Relaxed crystal structures

BeNH (P4/nmm), relaxed in r2SCAN+rVV10:
{"group": "P4/nmm", "origin": 2, "cell": {"a": 3.064, "c": 4.52}, "sites": [["Be", "2a", 0.75, 0.25, 0], ["N", "2c", 0.25, 0.25, 0.179], ["H", "2c", 0.25, 0.25, 0.4032]]}

CHB (P4/nmm), relaxed in r2SCAN+rVV10:
{"group": "P4/nmm", "origin": 2, "cell": {"a": 2.829, "c": 5.14}, "sites": [["B", "2a", 0.75, 0.25, 0], ["C", "2c", 0.25, 0.25, 0.1688], ["H", "2c", 0.25, 0.25, 0.3793]]}

AlCH (P4/nmm), relaxed in r2SCAN+rVV10:
{"group": "P4/nmm", "origin": 2, "cell": {"a": 3.678, "c": 4.816}, "sites": [["Al", "2a", 0.75, 0.25, 0], ["C", "2c", 0.25, 0.25, 0.1848], ["H", "2c", 0.25, 0.25, 0.4124]]}

LiBeN (P4/nmm), relaxed in r2SCAN+rVV10:
{"group": "P4/nmm", "origin": 2, "cell": {"a": 2.995, "c": 4.76}, "sites": [["Be", "2a", 0.75, 0.25, 0], ["N", "2c", 0.25, 0.25, 0.1918], ["Li", "2c", 0.25, 0.25, 0.6208]]}

BeNH (P4/nmm), relaxed in vdW-DF-cx:
{"group": "P4/nmm", "origin": 2, "cell": {"a": 3.079, "c": 4.549}, "sites": [["Be", "2a", 0.75, 0.25, 0], ["N", "2c", 0.25, 0.25, 0.1796], ["H", "2c", 0.25, 0.25, 0.4048]]}

BeNH (Pmn21), relaxed in r2SCAN+rVV10:
{"group": "Pmn2_1", "cell": {"a": 2.902, "b": 4.55, "c": 3.72}, "sites": [["Be", "2a", 0, 0.9237, 0.6667], ["N", "2a", 0, 0.1734, 0.0074], ["H", "2a", 0, 0.3698, -0.1253]]}

BeNH (P-3m1), relaxed in r2SCAN+rVV10:
{"group": "P-3m1", "cell": {"a": 2.926, "c": 5.566}, "sites": [["Be", "2d", "1/3", "2/3", 0.8668], ["N", "2d", "1/3", "2/3", 0.1921], ["H", "2d", "1/3", "2/3", 0.3746]]}
